Relaxed structures: F-43m YNiSb(110) on P63/mmc MoTe2(0001)

4 cells of YNiSb(110) on 10 of MoTe2(0001), with [001] along [1-100]; the film is strained by −0.7% and −2.7% in the plane and +1.1% along its normal. The learned potential PET-MAD placed the film on the substrate, for up to three pairs of terminations. DFT then relaxed up to 6 Å on each side of the interface, with the rest of the substrate held and the rest of the film rigid, and the same atoms of each slab alone.

The interface (40 Mo, 40 Ni, 40 Sb, 80 Te and 40 Y atoms), relaxed in r2SCAN+rVV10:
240
Lattice="0 6.1415 0 -17.7291 0 0 0 0 61.44" pbc="T T F"
Te -15.961 1.024 6.735
Te -12.415 1.024 6.735
Te -8.87 1.024 6.735
Te -5.324 1.024 6.735
Te -1.778 1.024 6.735
Te -14.188 4.094 6.735
Te -10.642 4.094 6.735
Te -7.097 4.094 6.735
Te -3.551 4.094 6.735
Te -0.005 4.094 6.735
Mo -14.19 2.048 8.524
Mo -10.644 2.048 8.524
Mo -7.099 2.048 8.524
Mo -3.553 2.048 8.524
Mo -0.007 2.048 8.524
Mo -15.963 5.119 8.524
Mo -12.417 5.119 8.524
Mo -8.871 5.119 8.524
Mo -5.326 5.119 8.524
Mo -1.78 5.119 8.524
Te -15.962 1.024 10.318
Te -12.416 1.024 10.318
Te -8.87 1.024 10.318
Te -5.325 1.024 10.318
Te -1.779 1.024 10.318
Te -14.189 4.094 10.318
Te -10.643 4.094 10.318
Te -7.098 4.094 10.318
Te -3.552 4.094 10.318
Te -0.006 4.094 10.318
Te -14.183 2.047 13.796
Te -10.637 2.047 13.796
Te -7.092 2.047 13.796
Te -3.546 2.047 13.796
Te 0 2.047 13.796
Te -15.956 5.118 13.796
Te -12.41 5.118 13.796
Te -8.865 5.118 13.796
Te -5.319 5.118 13.796
Te -1.773 5.118 13.796
Mo -15.956 1.024 15.591
Mo -12.41 1.024 15.591
Mo -8.865 1.024 15.591
Mo -5.319 1.024 15.591
Mo -1.773 1.024 15.591
Mo -14.183 4.094 15.591
Mo -10.637 4.094 15.591
Mo -7.092 4.094 15.591
Mo -3.546 4.094 15.591
Mo 0 4.094 15.591
Te -14.183 2.047 17.387
Te -10.637 2.047 17.387
Te -7.092 2.047 17.387
Te -3.546 2.047 17.387
Te 0 2.047 17.387
Te -15.956 5.118 17.387
Te -12.41 5.118 17.387
Te -8.865 5.118 17.387
Te -5.319 5.118 17.387
Te -1.773 5.118 17.387
Te -15.956 1.024 20.916
Te -12.41 1.024 20.916
Te -8.865 1.024 20.916
Te -5.319 1.024 20.916
Te -1.773 1.024 20.916
Te -14.183 4.094 20.916
Te -10.637 4.094 20.916
Te -7.092 4.094 20.916
Te -3.546 4.094 20.916
Te 0 4.094 20.916
Mo -14.183 2.047 22.711
Mo -10.637 2.047 22.711
Mo -7.092 2.047 22.711
Mo -3.546 2.047 22.711
Mo 0 2.047 22.711
Mo -15.956 5.118 22.711
Mo -12.41 5.118 22.711
Mo -8.865 5.118 22.711
Mo -5.319 5.118 22.711
Mo -1.773 5.118 22.711
Te -15.956 1.024 24.506
Te -12.41 1.024 24.506
Te -8.865 1.024 24.506
Te -5.319 1.024 24.506
Te -1.773 1.024 24.506
Te -14.183 4.094 24.506
Te -10.637 4.094 24.506
Te -7.092 4.094 24.506
Te -3.546 4.094 24.506
Te 0 4.094 24.506
Te -7.119 2.083 27.913
Te -3.503 2.083 27.913
Te -5.311 5.099 27.855
Te -17.675 2.106 27.984
Te -14.174 2.069 28.034
Te -10.675 2.107 27.983
Te -8.912 5.12 27.97
Te -1.71 5.12 27.971
Te -15.905 5.18 28.199
Te -12.444 5.181 28.198
Mo -5.311 0.983 29.617
Mo -8.893 1.053 29.713
Mo -1.728 1.054 29.713
Mo -7.053 4.153 29.724
Mo -3.569 4.153 29.724
Mo -15.963 1.245 29.903
Mo -12.386 1.244 29.903
Mo -14.174 3.938 29.945
Mo -10.56 4.05 29.866
Mo -0.061 4.05 29.865
Te -7.02 2.035 31.406
Te -3.601 2.035 31.406
Te -15.97 5.182 31.545
Te -12.379 5.183 31.545
Te -8.792 5.19 31.544
Te -5.311 5.18 31.542
Te -1.829 5.19 31.543
Te -10.438 2.051 31.741
Te -0.181 2.051 31.741
Te -14.174 2.02 31.861
Y -7.557 0.481 34.239
Y -3.06 0.48 34.238
Y -16.352 0.453 34.257
Y -11.995 0.454 34.258
Ni -9.804 2.15 34.287
Ni -0.815 2.149 34.289
Ni -14.173 2.121 34.369
Sb -7.52 3.568 34.505
Sb -3.098 3.567 34.505
Ni -5.309 2.157 34.559
Sb -16.362 3.547 34.602
Sb -11.985 3.547 34.603
Sb -9.753 0.575 36.548
Sb -0.864 0.575 36.548
Sb -5.309 0.547 36.562
Sb -14.173 0.586 36.588
Y -9.732 3.64 36.644
Y -0.885 3.641 36.644
Ni -7.532 5.244 36.622
Ni -3.085 5.244 36.622
Y -5.309 3.636 36.672
Y -14.173 3.662 36.704
Ni -16.391 5.247 36.664
Ni -11.955 5.247 36.664
Y -16.393 0.62 38.873
Y -11.953 0.621 38.873
Y -7.526 0.612 38.856
Y -3.091 0.612 38.856
Ni -14.173 2.139 38.906
Ni -9.74 2.144 38.891
Ni -5.308 2.134 38.905
Ni -0.877 2.144 38.891
Sb -16.399 3.695 38.908
Sb -11.947 3.695 38.908
Sb -7.529 3.688 38.902
Sb -3.088 3.688 38.902
Sb -14.173 0.613 41.134
Sb -9.74 0.613 41.134
Sb -5.308 0.613 41.134
Sb -0.876 0.613 41.134
Y -14.173 3.676 41.134
Y -9.741 3.676 41.134
Y -5.308 3.676 41.134
Y -0.876 3.676 41.134
Ni -16.389 5.223 41.134
Ni -11.957 5.223 41.134
Ni -7.525 5.223 41.134
Ni -3.092 5.223 41.134
Y -16.389 0.606 43.391
Y -11.957 0.606 43.391
Y -7.525 0.606 43.391
Y -3.092 0.606 43.391
Ni -14.173 2.152 43.391
Ni -9.741 2.152 43.391
Ni -5.309 2.152 43.391
Ni -0.876 2.152 43.391
Sb -16.389 3.683 43.391
Sb -11.957 3.683 43.391
Sb -7.524 3.683 43.391
Sb -3.092 3.683 43.391
Sb -14.173 0.613 45.649
Sb -9.74 0.613 45.649
Sb -5.308 0.613 45.649
Sb -0.876 0.613 45.649
Y -14.173 3.676 45.649
Y -9.741 3.676 45.649
Y -5.308 3.676 45.649
Y -0.876 3.676 45.649
Ni -16.389 5.223 45.649
Ni -11.957 5.223 45.649
Ni -7.525 5.223 45.649
Ni -3.092 5.223 45.649
Y -16.389 0.606 47.906
Y -11.957 0.606 47.906
Y -7.525 0.606 47.906
Y -3.092 0.606 47.906
Ni -14.173 2.152 47.906
Ni -9.741 2.152 47.906
Ni -5.309 2.152 47.906
Ni -0.876 2.152 47.906
Sb -16.389 3.683 47.906
Sb -11.957 3.683 47.906
Sb -7.524 3.683 47.906
Sb -3.092 3.683 47.906
Sb -14.173 0.613 50.163
Sb -9.74 0.613 50.163
Sb -5.308 0.613 50.163
Sb -0.876 0.613 50.163
Y -14.173 3.676 50.163
Y -9.741 3.676 50.163
Y -5.308 3.676 50.163
Y -0.876 3.676 50.163
Ni -16.389 5.223 50.163
Ni -11.957 5.223 50.163
Ni -7.525 5.223 50.163
Ni -3.092 5.223 50.163
Y -16.389 0.609 52.407
Y -11.957 0.609 52.407
Y -7.524 0.609 52.407
Y -3.092 0.609 52.407
Ni -14.173 2.174 52.413
Ni -9.741 2.174 52.413
Ni -5.309 2.174 52.413
Ni -0.876 2.174 52.413
Sb -16.391 3.672 52.431
Sb -11.959 3.672 52.431
Sb -7.526 3.672 52.431
Sb -3.094 3.672 52.431
Ni -16.392 5.298 54.5
Ni -11.96 5.298 54.5
Ni -7.528 5.298 54.5
Ni -3.095 5.298 54.5
Sb -14.173 0.559 54.743
Sb -9.741 0.559 54.743
Sb -5.309 0.559 54.743
Sb -0.876 0.559 54.743
Y -14.176 3.632 54.687
Y -9.743 3.632 54.687
Y -5.311 3.632 54.687
Y -0.879 3.632 54.687

The strained slab of F-43m YNiSb(110) alone (40 Ni, 40 Sb and 40 Y atoms), relaxed in r2SCAN+rVV10:
120
Lattice="0 6.1415 0 -17.7291 0 0 0 0 33.6" pbc="T T F"
Sb -16.385 3.676 6.554
Sb -11.953 3.676 6.554
Sb -7.52 3.676 6.554
Sb -3.088 3.676 6.554
Y -16.385 0.605 6.657
Y -11.953 0.605 6.657
Y -7.52 0.605 6.657
Y -3.088 0.605 6.657
Ni -14.169 2.204 6.847
Ni -9.736 2.204 6.847
Ni -5.304 2.204 6.847
Ni -0.872 2.204 6.847
Sb -14.169 0.605 8.884
Sb -9.736 0.605 8.884
Sb -5.304 0.605 8.884
Sb -0.872 0.605 8.884
Y -14.169 3.685 8.896
Y -9.736 3.685 8.896
Y -5.304 3.685 8.896
Y -0.872 3.685 8.896
Ni -16.385 5.293 8.907
Ni -11.953 5.293 8.907
Ni -7.52 5.293 8.907
Ni -3.088 5.293 8.907
Y -16.385 0.627 11.15
Y -11.952 0.627 11.15
Y -7.52 0.627 11.15
Y -3.088 0.627 11.15
Ni -14.169 2.162 11.164
Ni -9.736 2.162 11.164
Ni -5.304 2.162 11.164
Ni -0.872 2.162 11.164
Sb -16.385 3.701 11.156
Sb -11.953 3.701 11.156
Sb -7.52 3.701 11.156
Sb -3.088 3.701 11.156
Sb -14.168 0.625 13.405
Sb -9.736 0.625 13.405
Sb -5.304 0.625 13.405
Sb -0.872 0.625 13.405
Y -14.169 3.689 13.405
Y -9.736 3.689 13.405
Y -5.304 3.689 13.405
Y -0.872 3.689 13.405
Ni -16.385 5.236 13.404
Ni -11.953 5.236 13.404
Ni -7.52 5.236 13.404
Ni -3.088 5.236 13.404
Y -16.385 0.618 15.662
Y -11.952 0.618 15.662
Y -7.52 0.618 15.662
Y -3.088 0.618 15.662
Ni -14.169 2.165 15.662
Ni -9.736 2.165 15.662
Ni -5.304 2.165 15.662
Ni -0.872 2.165 15.662
Sb -16.384 3.696 15.662
Sb -11.952 3.696 15.662
Sb -7.52 3.696 15.662
Sb -3.088 3.696 15.662
Sb -14.168 0.625 17.919
Sb -9.736 0.625 17.919
Sb -5.304 0.625 17.919
Sb -0.872 0.625 17.919
Y -14.169 3.689 17.919
Y -9.736 3.689 17.919
Y -5.304 3.689 17.919
Y -0.872 3.689 17.919
Ni -16.385 5.236 17.919
Ni -11.953 5.236 17.919
Ni -7.52 5.236 17.919
Ni -3.088 5.236 17.919
Y -16.385 0.618 20.177
Y -11.952 0.618 20.177
Y -7.52 0.618 20.177
Y -3.088 0.618 20.177
Ni -14.169 2.165 20.177
Ni -9.736 2.165 20.177
Ni -5.304 2.165 20.177
Ni -0.872 2.165 20.177
Sb -16.384 3.696 20.177
Sb -11.952 3.696 20.177
Sb -7.52 3.696 20.177
Sb -3.088 3.696 20.177
Sb -14.168 0.625 22.434
Sb -9.736 0.625 22.434
Sb -5.304 0.625 22.434
Sb -0.872 0.625 22.434
Y -14.169 3.689 22.434
Y -9.736 3.689 22.434
Y -5.304 3.689 22.434
Y -0.872 3.689 22.434
Ni -16.385 5.236 22.434
Ni -11.953 5.236 22.434
Ni -7.52 5.236 22.434
Ni -3.088 5.236 22.434
Y -16.384 0.621 24.678
Y -11.952 0.621 24.678
Y -7.52 0.621 24.678
Y -3.088 0.621 24.678
Ni -14.169 2.187 24.684
Ni -9.737 2.187 24.684
Ni -5.304 2.187 24.684
Ni -0.872 2.187 24.684
Sb -16.387 3.685 24.702
Sb -11.954 3.685 24.702
Sb -7.522 3.685 24.702
Sb -3.09 3.685 24.702
Ni -16.388 5.31 26.77
Ni -11.956 5.31 26.77
Ni -7.523 5.31 26.77
Ni -3.091 5.31 26.77
Sb -14.169 0.572 27.014
Sb -9.736 0.572 27.014
Sb -5.304 0.572 27.014
Sb -0.872 0.572 27.014
Y -14.171 3.645 26.957
Y -9.739 3.645 26.957
Y -5.307 3.645 26.957
Y -0.875 3.645 26.957
